Relaxed structures: amorphous Sb51Si13Te36

A learned potential made each cell by melting and quenching, and DFT then relaxed it at 0 K.

A cell of the glass, with its volume free (Sb50Si13Te35), relaxed in r2SCAN+rVV10:
98
Lattice="14.8318 0 0 0 14.8318 0 0 0 14.8318" pbc="T T T"
Sb 9.641 6.217 0.305
Sb 0.02 8.12 0.328
Te 1.116 10.712 0.301
Sb 2.391 6.359 0.386
Sb 6.948 10.247 1.143
Te 12.458 13.312 1.118
Sb 9.769 10.995 1.179
Te 10.853 2.545 1.536
Sb 11.996 5.223 1.717
Sb 11.876 8.973 1.867
Te 0.574 4.15 2.007
Te 3.747 8.011 2.249
Si 6.379 4.4 2.33
Sb 7.452 1.997 2.357
Si 8.277 5.792 2.513
Sb 13.657 11.213 2.64
Te 4.954 0.872 2.989
Te 3.46 12.01 3.017
Te 1.121 14.714 2.963
Sb 13.95 1.931 3.093
Te 7.394 8.069 3.157
Sb 1.265 8.897 3.35
Si 6.028 11.979 3.443
Te 9.444 11.781 3.878
Sb 4.349 4.479 4.035
Te 9.526 5.013 4.579
Te 11.691 8.299 4.57
Si 5.726 13.93 4.67
Te 11.919 14.598 4.776
Te 0.693 6.625 4.964
Sb 12.106 11.756 5.033
Sb 8.276 2.478 5.105
Sb 2.679 10.535 5.336
Sb 8.967 9.264 5.447
Si 1.592 14.352 5.422
Te 0.232 3.193 5.535
Te 6.13 10.411 5.46
Sb 4.901 6.894 5.565
Si 5.844 3.287 5.82
Si 3.896 14.331 6.073
Te 0.504 12.169 6.238
Te 7.714 14.212 6.251
Si 2.532 6.715 6.701
Si 0.393 1.037 6.757
Si 13.01 0.415 6.984
Te 4.603 1.637 7.32
Sb 14.098 8.768 7.356
Te 6.315 5.259 7.469
Te 11.847 2.581 7.598
Sb 6.734 11.95 7.831
Te 9.922 10.777 7.926
Te 2.395 4.473 7.953
Te 3.874 12.665 7.971
Te 13.056 6.223 8.267
Te 1.945 8.577 8.364
Sb 9.702 8.029 8.553
Sb 10.101 0.657 8.745
Te 5.788 8.852 8.723
Te 12.667 13.54 8.748
Sb 1.594 1.341 9.059
Te 7.885 2.55 9.083
Sb 12.88 10.21 9.655
Sb 9.471 4.695 9.797
Sb 0.559 5.516 9.796
Sb 4.869 5.626 10.233
Si 7.701 8.246 10.201
Sb 1.082 13.55 10.189
Te 7.45 13.704 10.397
Sb 11.721 7.756 10.612
Sb 14.617 2.834 10.757
Sb 4.442 2.805 11.066
Sb 4.287 11.105 11.134
Te 0.381 10.224 11.343
Sb 11.023 0.983 11.457
Sb 7.482 5.981 11.53
Sb 3.671 13.912 11.499
Si 6.702 11.78 11.883
Sb 11.134 3.816 12.027
Si 7.866 9.74 12.007
Sb 10.761 12.664 12.159
Sb 0.132 7.609 12.324
Sb 8.258 0.857 12.353
Sb 2.023 3.607 12.464
Sb 3.066 7.313 12.541
Te 10.316 9.819 12.735
Sb 14.737 14.378 12.717
Sb 13.354 11.975 13.549
Sb 3.974 9.806 13.703
Sb 5.457 2.224 13.78
Sb 6.581 8.354 13.773
Sb 2.393 13.771 14.061
Sb 9.168 3.541 14.166
Te 6.533 12.834 14.212
Sb 9.287 13.839 14.407
Sb 13.864 4.413 14.467
Te 2.636 1.78 14.632
Sb 13.089 1.584 14.798
Te 5.515 4.882 14.795

A cell of the glass, with its volume free (Sb52Si13Te37), relaxed in r2SCAN+rVV10:
102
Lattice="15.0314 0 0 0 15.0314 0 0 0 15.0314" pbc="T T T"
Te 13.065 6.675 0.085
Sb 2.033 7.23 0.275
Sb 10.679 0.209 0.627
Sb 7.618 9.777 0.582
Si 10.357 4.283 0.746
Sb 3.555 9.661 0.67
Sb 1.23 14.315 1.048
Sb 13.793 12.797 1.129
Te 3.003 3.27 1.571
Te 9.226 12.977 1.625
Te 8.301 3.171 1.72
Sb 0.004 3.59 1.78
Sb 8.302 7.291 1.93
Te 5.411 6.662 2.113
Sb 4.327 13.104 2.194
Sb 0.277 6.561 2.469
Sb 5.371 0.738 2.725
Te 12.004 4.507 2.661
Sb 11.541 7.762 2.742
Te 12.795 14.926 2.798
Sb 0.233 9.671 3.233
Sb 12.434 10.574 3.309
Sb 6.353 11.4 3.408
Sb 9.838 2.136 3.803
Si 3.392 4.106 3.929
Sb 10.763 13.043 4.05
Te 1.484 12.044 4.338
Sb 7.697 0.224 4.381
Te 14.926 2.549 4.491
Te 2.371 6.327 4.531
Te 5.851 3.969 4.593
Sb 4.299 9.66 4.636
Sb 3.35 0.143 4.74
Te 9.219 10.694 5.133
Si 2.326 2.486 5.158
Te 9.18 4.354 5.462
Sb 6.547 8.026 5.564
Te 10.863 7.653 5.668
Si 12.565 9.599 5.737
Te 14.916 8.588 5.867
Sb 6.142 12.886 6.032
Sb 12.952 5.676 6.217
Te 13.167 13.293 6.501
Sb 6.979 1.925 6.577
Sb 4.931 5.962 6.727
Sb 1.77 12.526 7.082
Sb 4.803 0.124 7.205
Sb 4.308 10.996 7.198
Sb 11.225 3.522 7.251
Te 9.475 14.927 7.491
Te 2.913 3.009 7.57
Si 12.893 11.025 7.578
Sb 8.526 12.151 7.578
Sb 0.596 4.721 7.796
Sb 6.905 9.362 8.074
Te 0.375 0.711 8.325
Te 3.169 7.987 8.39
Te 6.991 5.234 8.623
Sb 0.233 10.582 8.667
Te 13.072 6.805 8.852
Sb 8.951 7.299 8.862
Sb 12.957 14.543 9.084
Te 11.11 10.833 9.342
Si 14.929 2.896 9.528
Sb 10.934 5.029 9.69
Sb 1.47 6.366 9.993
Sb 5.469 7.953 10.202
Te 6.065 2.235 10.321
Te 7.281 12.99 10.316
Te 3.471 13.693 10.313
Sb 8.851 2.381 10.359
Te 12.585 2.597 10.401
Sb 9.572 14.593 10.388
Sb 14.601 12.682 10.707
Te 3.329 4.504 11.063
Te 8.427 8.42 11.429
Si 1.199 3.185 11.466
Te 2.294 9.821 11.72
Sb 5.055 10.416 11.706
Sb 12.882 10.488 11.658
Sb 5.552 14.935 11.934
Si 1.661 14.023 11.998
Si 1.529 1.244 12.734
Sb 10.701 11.871 12.898
Si 8.96 2.588 12.955
Te 14.729 4.45 13.067
Sb 0.03 7.344 13.182
Sb 10.705 7.524 13.155
Te 7.554 4.713 13.439
Te 3.835 1.586 13.666
Te 8.239 0.317 13.772
Te 11.328 3.05 13.767
Sb 12.546 13.952 13.806
Sb 5.543 8.524 13.89
Si 1.885 10.778 14.03
Si 2.317 13.058 14.056
Te 4.889 12.725 14.453
Sb 14.784 1.246 14.625
Te 14.564 10.129 14.588
Si 9.246 6.087 14.798
Sb 4.285 5.47 14.891
Sb 10.463 9.836 14.898

A cell of the glass, with its volume free (Sb50Si13Te35), relaxed in r2SCAN+rVV10:
98
Lattice="14.9125 0 0 0 14.9125 0 0 0 14.9125" pbc="T T T"
Te 11.702 2.827 0.098
Te 7.671 11.297 0.249
Sb 1.679 6.265 0.358
Sb 13.269 9.416 0.49
Si 3.175 12.316 0.54
Te 0.287 0.27 0.839
Te 4.515 14.411 0.926
Si 0.936 12.722 1.079
Sb 10.089 8.728 1.184
Te 6.939 3.015 1.321
Sb 12.945 5.258 1.256
Sb 11.415 12.716 1.326
Sb 7.228 8.796 1.674
Te 3.832 10.215 1.792
Sb 9.997 1.508 2.04
Sb 3.727 5.187 2.141
Sb 10.29 6.025 2.088
Te 0.123 7.861 2.124
Si 9.021 12.184 2.254
Sb 2.537 2.532 2.713
Sb 12.75 10.778 2.996
Sb 12.128 14.786 3.18
Sb 7.909 14.306 3.307
Sb 0.212 12.367 3.54
Te 13.289 3.856 3.653
Sb 4.605 0.872 3.99
Sb 6.967 3.495 4.017
Sb 1.792 9.987 4.101
Sb 8.408 10.553 4.249
Te 7.277 6.461 4.348
Te 9.803 3.002 4.421
Te 3.478 6.926 4.352
Sb 0.37 5.689 4.551
Te 6.274 12.385 4.584
Sb 0.644 1.761 4.796
Te 11.406 7.86 4.899
Sb 10.108 14.387 5.217
Sb 3.97 4.287 5.702
Sb 2.539 14.69 5.721
Si 13.673 7.346 5.9
Te 10.392 11.651 5.917
Sb 9.497 6.009 6.214
Te 3.451 11.132 6.244
Te 14.608 9.662 6.328
Sb 1.253 3.882 6.659
Sb 5.777 7.822 6.699
Te 4.588 1.382 6.852
Te 12.102 4.38 7.364
Te 7.499 3.98 7.75
Sb 8.394 8.156 7.892
Te 13.056 0.783 8.034
Si 13.204 6.568 8.029
Sb 2.253 9.32 8.002
Sb 5.059 5.427 8.089
Sb 10.278 1.662 8.431
Sb 6.629 11.317 8.352
Te 8.49 14.396 8.391
Sb 14.175 3.342 9.21
Sb 11.466 8.026 9.291
Te 12.268 12.21 9.317
Te 0.387 6.24 9.373
Te 5.05 9.203 9.429
Te 0.793 11.103 9.67
Sb 1.464 13.894 9.654
Te 4.966 13.18 9.807
Si 9.923 13.033 9.973
Si 13.728 14.207 10.021
Sb 6.187 2.636 10.067
Te 2.002 2.357 10.162
Sb 7.661 6.65 10.328
Te 8.669 10.874 10.332
Sb 10.345 5.648 10.48
Si 10.344 1.651 11.054
Sb 13.387 8.751 11.284
Te 3.362 6.476 11.709
Sb 12.593 2.835 11.821
Te 8.325 2.95 11.938
Sb 4.571 0.687 11.951
Te 9.828 14.305 12.147
Sb 5.489 4.77 12.152
Si 2.331 14.082 12.186
Sb 5.593 11.873 12.264
Sb 13.268 0.086 12.488
Sb 7.474 8.562 12.551
Te 11.337 10.335 12.601
Sb 1.733 9.885 12.709
Sb 1.34 3.097 12.769
Si 10.781 6.363 12.924
Te 13.321 6.48 12.966
Si 3.143 12.045 13.121
Si 0.786 0.576 13.271
Si 9.911 8.45 13.492
Sb 6.42 14.25 13.737
Te 3.966 2.812 13.903
Sb 14.647 11.523 14.031
Sb 3.575 8.217 14.293
Sb 9.393 4.798 14.554
Te 6.864 6.628 14.6

A cell of the glass, with its volume free (Sb52Si13Te37), relaxed in r2SCAN+rVV10:
102
Lattice="14.9707 0 0 0 14.9707 0 0 0 14.9707" pbc="T T T"
Sb 3.148 6.484 0.006
Sb 1.001 2.193 0.222
Sb 6.891 0.862 0.334
Te 8.959 3.815 0.635
Si 11.897 9.109 0.746
Sb 2.241 14.637 0.79
Si 10.189 10.775 0.932
Sb 4.905 4.569 1.208
Sb 14.676 5.402 1.183
Te 8.512 7.185 1.413
Te 7.781 9.953 1.486
Te 12.847 1.635 1.655
Te 14.961 13.36 1.932
Sb 1.952 11.008 2.137
Sb 9.009 0.177 2.245
Sb 1.58 3.703 2.557
Sb 12.265 4.381 2.646
Sb 10.682 12.724 2.633
Te 4.035 8.746 2.729
Te 0.204 7.724 2.771
Si 12.818 8.663 2.82
Te 4.11 12.747 2.973
Sb 5.138 1.546 3.149
Sb 6.31 6.444 3.174
Te 11.113 7.153 3.926
Si 5.06 10.635 4.05
Te 13.155 10.83 4.039
Te 8.334 4.537 4.075
Si 7.414 10.363 4.099
Sb 12.588 0.348 4.16
Sb 0.57 0.374 4.203
Sb 7.033 14.748 4.363
Sb 0.963 10.375 4.8
Sb 14.218 4.623 4.861
Te 3.889 5.142 4.961
Sb 11.181 2.724 5.122
Sb 9.129 12.13 5.085
Si 5.141 2.977 5.278
Te 7.523 8.305 5.463
Sb 13.111 7.129 5.923
Te 0.675 13.024 5.912
Si 7.29 3.49 6.077
Sb 8.734 1.323 6.34
Te 3.89 10.414 6.329
Te 10.273 9.827 6.568
Sb 3.85 13.258 6.738
Sb 1.152 1.97 6.829
Te 1.354 6.709 6.839
Te 4.065 1.721 7.195
Sb 13.103 3.185 7.2
Te 11.702 13.581 7.625
Sb 4.089 6.276 7.659
Te 6.651 13.178 7.686
Sb 11.712 5.676 7.944
Te 7.371 5.165 8.027
Te 0.146 10.479 8.259
Sb 12.175 10.95 8.445
Sb 6.596 10.497 8.467
Sb 0.361 14.875 8.714
Si 0.438 8.037 8.783
Te 8.228 1.316 9.226
Sb 0.889 3.891 9.194
Sb 3.781 3.942 9.358
Sb 2.638 13.123 9.399
Te 9.466 8.027 9.615
Te 13.253 7.126 9.842
Sb 9.162 10.803 9.849
Si 7.993 3.713 10.062
Te 2.502 7.96 10.28
Te 4.437 0.149 10.402
Te 11.925 1.712 10.471
Sb 10.979 14 10.47
Si 0.859 1.646 10.603
Te 4.97 10.947 10.716
Sb 13.475 12.733 11.109
Sb 10.1 4.832 11.202
Te 5.934 7.248 11.439
Sb 6.489 13.208 11.668
Sb 0.403 5.366 11.902
Si 2.582 0.883 11.991
Si 13.966 1.512 11.98
Sb 6.251 3.172 11.954
Sb 1.37 9.836 12.095
Sb 8.717 7.172 12.301
Sb 12.184 10.455 12.347
Sb 3.194 4.948 12.522
Te 8.133 10.778 12.553
Sb 8.141 1.087 12.669
Sb 1.766 13.636 13.115
Sb 10.376 2.87 13.298
Te 14.856 7.818 13.401
Sb 13.913 14.316 13.46
Sb 13.816 3.587 13.595
Si 10.259 11.648 13.689
Sb 3.537 2.432 13.845
Te 3.552 10.418 13.802
Te 10.555 14.108 13.823
Sb 6.945 5.068 14.064
Sb 5.297 8.179 14.072
Te 11.548 7.042 14.396
Te 5.665 13.35 14.377
Te 13.716 10.66 14.743

A cell of the glass, with its volume free (Sb50Si13Te35), relaxed in r2SCAN+rVV10:
98
Lattice="14.8252 0 0 0 14.8252 0 0 0 14.8252" pbc="T T T"
Te 14.104 3.776 0.12
Te 6.96 12.966 0.237
Te 10.415 6.423 0.71
Sb 11.157 13.708 0.721
Sb 12.824 10.917 0.827
Si 9.88 2.866 0.87
Sb 6.201 5.046 1.021
Te 13.955 8.217 1.097
Sb 5.615 9.621 1.125
Si 4.746 13.545 1.338
Si 13.233 0.288 1.505
Si 9.343 10.249 2.064
Te 8.193 1.51 2.208
Sb 0.509 13.7 2.156
Te 3.492 11.612 2.302
Si 8.1 12.235 2.394
Sb 11.561 4.078 2.512
Sb 4.78 0.94 2.913
Te 1.883 1.255 2.936
Sb 5.993 7.342 2.927
Sb 0.942 9.29 2.949
Te 0.836 4.834 2.971
Sb 2.64 6.936 3.123
Sb 9.763 14.133 3.205
Te 12.681 1.616 3.577
Te 8.551 8.337 3.567
Te 11.302 10.802 3.654
Te 6.401 11.807 4.249
Sb 9.303 4.365 4.447
Sb 4.584 3.434 4.714
Sb 11.891 8.121 4.732
Sb 6.768 14.538 4.941
Te 14.708 12.11 5.442
Sb 0.106 3.901 5.534
Sb 14.553 9.075 5.584
Te 3.216 9.662 5.844
Te 3.454 13.506 5.868
Sb 8.879 1.951 5.996
Sb 3.238 6.784 5.97
Te 11.364 5.115 6.228
Sb 2.462 2.335 6.33
Sb 8.748 10.54 6.355
Te 7.329 6.551 6.587
Sb 13.196 0.268 6.875
Te 0.558 6.342 6.857
Sb 6.213 2.764 6.952
Sb 11.952 12.491 7.004
Si 1.541 12.679 7.275
Sb 10.982 8.987 7.371
Sb 5.519 14.705 7.517
Sb 6.468 9.254 7.699
Sb 9.655 6.517 8.099
Te 9.222 12.669 8.225
Sb 2.399 10.484 8.531
Te 3.175 3.881 8.619
Sb 9.673 2.778 8.71
Te 0.56 14.537 8.687
Si 11.929 1.37 8.895
Te 14.525 9.383 8.92
Te 13.885 2.989 9.227
Te 5.498 11.771 9.239
Sb 13.017 12.21 9.711
Sb 12.525 5.482 9.811
Te 7.959 0.871 10.073
Te 7.634 8.411 10.134
Sb 10.559 10.647 10.146
Sb 3.675 1.523 10.198
Sb 6.796 4.799 10.281
Te 3.514 7.616 10.276
Te 11.561 14.514 10.729
Si 6.093 2.395 10.992
Te 0.098 5.854 11.23
Te 11.775 8.211 11.524
Sb 2.475 11.846 11.534
Sb 6.732 10.672 11.591
Sb 14.55 8.671 11.718
Sb 11.121 3.93 11.865
Sb 4.475 5.423 11.866
Sb 4.093 9.553 12.175
Sb 1.964 2.616 12.318
Sb 8.797 5.549 12.282
Te 4.499 13.724 12.252
Sb 0.111 0.365 12.588
Te 9.796 11.88 12.721
Te 13.549 11.715 12.955
Te 6.323 2.181 13.525
Sb 12.567 5.773 13.589
Sb 10.703 1.226 13.801
Te 7.358 8.362 13.82
Si 5.442 6.681 13.935
Sb 1.295 11.37 14.117
Si 13.287 1.498 14.311
Sb 10.423 9.675 14.492
Si 1.291 13.915 14.522
Si 3.508 14.536 14.454
Sb 3.68 2.284 14.656
Sb 3.421 8.193 14.691
Si 8.637 4.722 14.782

A cell of the glass, with its volume free (Sb52Si13Te37), relaxed in r2SCAN+rVV10:
102
Lattice="15.1254 0 0 0 15.1254 0 0 0 15.1254" pbc="T T T"
Sb 3.183 5.924 0.043
Sb 11.956 9.934 0.062
Sb 14.647 8.9 0.388
Te 14.007 2.042 0.46
Sb 3.359 1.74 0.599
Sb 13.902 6.055 0.583
Sb 2.196 10.802 0.75
Sb 7.737 4.894 0.774
Sb 12.199 12.738 0.866
Te 9.329 12.927 1.513
Si 1.02 1.869 1.785
Sb 4.616 4.055 1.862
Sb 11.371 6.532 1.897
Sb 4.506 12.571 1.867
Sb 8.973 2.644 2.133
Sb 4.649 8.656 2.275
Te 0.607 5.967 2.779
Sb 6.611 10.694 2.799
Te 8.127 7.034 2.986
Sb 11.389 3.895 3.08
Te 14.146 9.312 3.098
Te 0.983 14.913 3.23
Sb 13.596 12.099 3.306
Te 11.821 0.126 3.438
Si 0.978 3.548 3.412
Sb 6.642 14.729 3.852
Te 2.568 9.458 3.973
Sb 5.572 6.702 4.168
Te 3.321 3.52 4.323
Te 7.3 2.343 4.42
Si 14.031 0.521 4.555
Sb 11.943 7.288 4.627
Te 10.267 9.602 4.555
Sb 8.74 12.987 4.999
Sb 9.797 5.292 5.054
Te 14.499 2.927 5.279
Si 12.127 11.192 5.258
Sb 3.729 11.708 5.345
Si 6.097 10.692 5.403
Si 6.002 8.472 6.089
Te 4.999 14.689 6.096
Sb 10.374 15.062 6.147
Te 14.067 10.016 6.463
Si 13.867 14.397 6.549
Si 11.943 13.025 6.688
Sb 6.732 4.791 6.804
Te 2.838 6.484 6.977
Te 1.17 13.854 7.002
Te 11.085 3.631 7.147
Sb 8.082 7.371 7.214
Sb 7.23 12.166 7.31
Sb 2.493 10.364 7.589
Si 4.3 8.49 7.699
Sb 7.128 1.297 7.796
Te 2.474 2.755 7.873
Sb 13.957 5.828 7.918
Sb 9.336 10.261 8.147
Te 13.347 0.716 8.6
Sb 8.714 3.656 8.58
Sb 4.548 4.475 8.872
Te 8.998 14.679 8.949
Sb 1.049 7.458 8.985
Sb 11.32 12.184 9.072
Sb 13.489 10.199 9.185
Si 0.411 14.727 9.24
Te 11.881 7.218 9.267
Sb 14.8 3.819 9.896
Te 4.228 14.215 9.864
Sb 7.511 6.993 9.997
Te 5.85 2.148 10.181
Sb 4.79 7.96 10.196
Sb 3.012 11.648 10.174
Sb 2.316 1.13 10.254
Sb 0.202 12.369 10.349
Sb 8.674 9.502 10.885
Sb 5.957 10.453 11.071
Sb 1.524 5.642 11.193
Si 12.542 6.486 11.624
Sb 9.905 1.419 11.695
Te 12.621 3.97 11.713
Sb 8.333 3.844 12.076
Te 14.802 7.556 12.177
Sb 7.645 14.853 12.174
Te 12.488 10.589 12.507
Te 9.3 12.596 12.496
Te 12.906 14.541 12.475
Si 14.264 12.403 12.734
Sb 14.951 1.397 12.976
Te 10.694 7.336 13.07
Te 2.562 10.034 13.163
Te 1.878 14.614 13.496
Te 5.471 6.584 13.575
Te 2.569 3.55 13.65
Sb 5.401 9.488 13.791
Te 6.487 2.764 13.969
Sb 10.196 4.619 14.198
Te 5.746 12.784 14.437
Te 10.498 1.431 14.532
Si 8.19 11.858 14.636
Te 8.289 9.409 14.836
Sb 7.899 0.432 15.008
Sb 0.269 12.901 15.073
